Relaxed point defects in W2TeSe3 (R3m)

Each is one defect in a periodic cell, named by the atoms that it adds and removes. Nearby atoms may have rearranged, and its site needn't be the most stable one. Unless it was free, the lattice is the bulk crystal's, which may come from another functional.

One W vacancy (Se48Te16W31, charge -5, atomic moments summing to 0.7 μB), relaxed in r2SCAN+rVV10:
95
Lattice="-6.7179 -11.6358 0 -13.4359 0 0 -6.7179 -3.8786 -13.5495" pbc="T T T"
W -16.788 -13.713 -13.536
W -23.532 -13.564 -13.537
W -18.607 -10.653 -13.543
W -11.792 -10.695 -13.548
W -20.131 -7.775 -13.537
W -13.323 -7.689 -13.528
W -16.874 -7.642 -13.533
W -15.157 -4.88 -13.547
Se -15.168 -12.61 -11.951
Se -21.836 -12.597 -11.902
Se -18.439 -12.606 -11.93
Se -11.785 -12.597 -11.893
Se -13.46 -9.652 -11.934
Se -15.1 -6.811 -11.919
Se -11.708 -6.762 -11.855
Se -8.38 -6.8 -11.905
Se -16.808 -3.883 -11.904
Se -10.073 -3.934 -11.855
Te -16.678 -9.758 -11.836
Se -20.162 -9.68 -11.841
Se -18.499 -6.797 -11.837
Te -10.091 -9.694 -11.727
Te -13.432 -3.878 -11.73
Te -6.729 -3.869 -11.73
Te -23.514 -13.574 -8.632
Te -16.799 -13.574 -8.645
Te -20.16 -7.753 -8.624
Te -13.437 -7.753 -8.646
Se -18.489 -10.662 -8.454
Se -15.108 -10.67 -8.454
Se -16.805 -7.746 -8.453
Se -20.153 -13.556 -8.436
Se -13.442 -13.558 -8.447
Se -21.822 -10.671 -8.441
Se -11.773 -10.669 -8.448
Se -10.078 -7.739 -8.43
Se -18.464 -4.854 -8.443
Se -15.13 -4.858 -8.436
Se -11.748 -4.853 -8.437
Se -8.414 -4.856 -8.431
W -20.154 -11.626 -6.775
W -16.803 -11.584 -6.8
W -13.436 -11.632 -6.782
W -10.079 -11.583 -6.79
W -11.723 -8.752 -6.793
W -8.44 -8.754 -6.781
W -18.439 -8.749 -6.791
W -15.16 -8.746 -6.802
W -16.802 -5.818 -6.775
W -13.434 -5.767 -6.78
W -10.087 -5.811 -6.77
W -6.714 -5.765 -6.782
W -15.075 -2.933 -6.789
W -11.799 -2.936 -6.781
W -8.36 -2.926 -6.793
W -5.086 -2.932 -6.793
Se -18.477 -10.661 -5.128
Se -15.121 -10.663 -5.141
Se -11.761 -10.664 -5.129
Se -8.4 -10.664 -5.121
Se -16.799 -7.758 -5.132
Se -10.082 -7.753 -5.122
Se -15.123 -4.848 -5.128
Se -11.753 -4.85 -5.109
Se -8.403 -4.846 -5.122
Se -5.042 -4.845 -5.121
Se -13.439 -1.933 -5.127
Se -6.723 -1.934 -5.131
Te -3.364 -1.939 -4.953
Te -13.441 -7.76 -4.947
Te -6.728 -7.751 -4.926
Te -10.078 -1.934 -4.947
Te -20.16 -11.631 -1.83
Te -13.438 -11.636 -1.823
Te -16.815 -5.819 -1.827
Se -10.073 -11.668 -1.696
Se -18.484 -8.725 -1.653
Se -13.438 -5.789 -1.695
Se -11.781 -2.937 -1.694
Se -5.016 -2.901 -1.689
Se -16.806 -11.627 -1.635
Se -8.445 -8.771 -1.641
Se -15.133 -8.726 -1.641
Se -11.709 -8.731 -1.612
Te -9.911 -5.915 -1.618
Se -6.743 -5.773 -1.604
Se -15.084 -2.931 -1.644
Se -8.373 -2.947 -1.606
W -6.715 -9.659 -0.008
W -13.431 -9.643 -0.002
W -15.049 -6.778 -0.004
W -3.359 -3.811 -0.006
W -11.737 -1.046 -0.002
W -4.954 -1.017 -0.006
W -1.74 -1.006 -0.008

One W vacancy (Se48Te16W31, charge -3, atomic moments summing to 0.8 μB), relaxed in r2SCAN+rVV10:
95
Lattice="-6.7179 -11.6358 0 -13.4359 0 0 -6.7179 -3.8786 -13.5495" pbc="T T T"
W -16.875 -13.689 -13.533
W -23.565 -13.55 -13.532
W -20.179 -13.527 -13.547
W -11.8 -10.617 -13.544
W -20.107 -7.788 -13.535
W -16.791 -7.629 -13.541
W -13.376 -7.634 -13.525
W -18.451 -4.923 -13.547
W -15.173 -4.861 -13.544
Te -16.529 -9.847 -11.973
Se -21.868 -12.596 -11.899
Se -18.501 -12.637 -11.888
Se -15.214 -12.633 -11.948
Se -11.844 -12.565 -11.915
Se -20.121 -9.703 -11.862
Se -13.455 -9.602 -11.932
Se -18.462 -6.828 -11.852
Se -15.106 -6.757 -11.883
Se -11.717 -6.757 -11.859
Se -8.371 -6.807 -11.907
Se -16.828 -3.865 -11.899
Se -10.087 -3.928 -11.863
Te -10.072 -9.681 -11.707
Te -13.45 -3.875 -11.718
Te -6.733 -3.894 -11.714
Te -23.499 -13.589 -8.623
Te -16.777 -13.591 -8.628
Te -20.143 -7.769 -8.611
Te -13.417 -7.773 -8.628
Se -20.134 -13.574 -8.428
Se -13.422 -13.575 -8.43
Se -21.803 -10.687 -8.427
Se -18.466 -10.681 -8.437
Se -15.086 -10.688 -8.437
Se -11.753 -10.687 -8.43
Se -16.782 -7.765 -8.436
Se -10.06 -7.755 -8.42
Se -18.447 -4.873 -8.427
Se -15.11 -4.874 -8.43
Se -11.728 -4.87 -8.419
Se -8.396 -4.871 -8.423
W -20.133 -11.648 -6.77
W -16.779 -11.603 -6.787
W -13.418 -11.65 -6.769
W -10.06 -11.602 -6.781
W -18.421 -8.765 -6.778
W -15.139 -8.765 -6.787
W -11.701 -8.767 -6.78
W -8.424 -8.767 -6.772
W -16.777 -5.835 -6.77
W -13.42 -5.787 -6.774
W -10.059 -5.831 -6.761
W -6.704 -5.783 -6.772
W -15.057 -2.95 -6.785
W -11.778 -2.946 -6.774
W -8.342 -2.946 -6.78
W -5.064 -2.949 -6.782
Se -18.458 -10.681 -5.123
Se -15.1 -10.68 -5.129
Se -11.741 -10.683 -5.12
Se -8.379 -10.684 -5.118
Se -16.779 -7.772 -5.124
Se -10.064 -7.769 -5.113
Se -15.102 -4.863 -5.123
Se -11.736 -4.866 -5.11
Se -8.385 -4.861 -5.112
Se -5.02 -4.865 -5.119
Se -13.421 -1.952 -5.123
Se -6.701 -1.953 -5.122
Te -13.422 -7.776 -4.939
Te -6.709 -7.769 -4.924
Te -3.34 -1.957 -4.944
Te -10.059 -1.949 -4.939
Te -20.165 -11.656 -1.832
Te -13.454 -11.633 -1.825
Te -16.794 -5.805 -1.836
Se -10.087 -11.666 -1.677
Se -11.769 -8.765 -1.651
Se -13.406 -5.81 -1.674
Se -11.752 -2.96 -1.681
Se -5.022 -2.895 -1.675
Se -16.827 -11.608 -1.632
Se -8.491 -8.78 -1.62
Se -18.542 -8.694 -1.617
Se -15.166 -8.726 -1.636
Se -6.744 -5.725 -1.588
Se -15.077 -2.938 -1.633
Se -8.375 -2.892 -1.642
Te -9.784 -5.994 -1.51
W -6.793 -9.686 -0.003
W -11.86 -6.87 0.001
W -15.056 -6.786 0
W -3.356 -3.823 0
W -4.973 -1.011 -0.001
W -1.732 -1.008 -0.002

One Te vacancy (Se48Te15W32, charge -2), relaxed in r2SCAN+rVV10:
95
Lattice="-6.7179 -11.6358 0 -13.4359 0 0 -6.7179 -3.8786 -13.5495" pbc="T T T"
W -13.436 -7.768 -13.511
W -16.822 -7.713 -13.536
W -10.053 -7.708 -13.537
W -15.193 -4.89 -13.537
W -11.683 -4.89 -13.535
Se -11.846 -12.72 -11.954
Se -16.998 -3.917 -11.971
Se -9.882 -3.918 -11.963
Se -15.02 -12.727 -11.948
Se -21.863 -12.649 -11.921
Se -18.44 -12.649 -11.924
Se -20.155 -9.724 -11.913
Se -13.437 -9.729 -11.892
Se -18.567 -6.752 -11.893
Se -15.142 -6.792 -11.878
Se -11.731 -6.792 -11.876
Se -8.304 -6.749 -11.898
Te -16.801 -9.73 -11.725
Te -10.072 -9.731 -11.73
Te -13.439 -3.888 -11.716
Te -23.519 -13.585 -8.648
Te -16.788 -13.585 -8.647
Te -20.153 -7.764 -8.642
Te -13.435 -7.766 -8.646
Se -20.154 -13.562 -8.455
Se -13.436 -13.579 -8.456
Se -21.818 -10.682 -8.451
Se -18.49 -10.681 -8.454
Se -15.102 -10.686 -8.456
Se -11.771 -10.685 -8.459
Se -16.799 -7.748 -8.457
Se -10.073 -7.747 -8.456
Se -18.473 -4.858 -8.457
Se -15.134 -4.861 -8.46
Se -11.739 -4.861 -8.458
Se -8.399 -4.859 -8.459
W -20.151 -11.642 -6.787
W -16.795 -11.596 -6.81
W -13.434 -11.647 -6.797
W -10.081 -11.597 -6.81
W -18.434 -8.758 -6.807
W -15.157 -8.759 -6.811
W -11.714 -8.762 -6.811
W -8.437 -8.756 -6.807
W -16.798 -5.822 -6.799
W -13.437 -5.775 -6.814
W -10.07 -5.821 -6.799
W -6.719 -5.779 -6.803
W -15.075 -2.941 -6.812
W -11.797 -2.939 -6.812
W -8.355 -2.942 -6.804
W -5.08 -2.941 -6.803
Se -15.112 -10.675 -5.152
Se -8.403 -10.672 -5.152
Se -16.793 -7.761 -5.153
Se -10.079 -7.76 -5.154
Se -15.117 -4.857 -5.154
Se -11.755 -4.856 -5.155
Se -13.437 -1.952 -5.154
Se -18.47 -10.67 -5.149
Se -11.76 -10.675 -5.149
Se -8.399 -4.856 -5.145
Se -5.037 -4.857 -5.147
Se -6.718 -1.945 -5.147
Te -13.435 -7.764 -4.976
Te -6.718 -7.767 -4.964
Te -10.079 -1.945 -4.968
Te -3.357 -1.946 -4.969
Te -20.154 -11.625 -2.069
Te -13.437 -11.673 -1.812
Te -16.797 -5.82 -1.82
Te -10.073 -5.822 -1.82
Se -15.136 -8.77 -1.666
Se -11.732 -8.769 -1.66
Se -18.461 -8.719 -1.712
Se -8.406 -8.717 -1.712
Se -13.435 -5.845 -1.672
Se -15.106 -2.926 -1.675
Se -11.764 -2.933 -1.681
Se -16.876 -11.682 -1.625
Se -10.003 -11.683 -1.627
Se -6.719 -5.798 -1.639
Se -8.394 -2.926 -1.614
Se -5.044 -2.925 -1.615
W -6.718 -9.726 -0.174
W -11.991 -1.054 -0.069
W -1.452 -1.036 -0.065
W -16.845 -9.694 -0.027
W -13.435 -9.67 -0.011
W -10.019 -9.702 -0.025
W -15.068 -6.849 -0.016
W -11.802 -6.843 -0.014
W -8.348 -6.843 -0.008
W -5.093 -6.841 -0.012
W -13.433 -3.908 -0.025
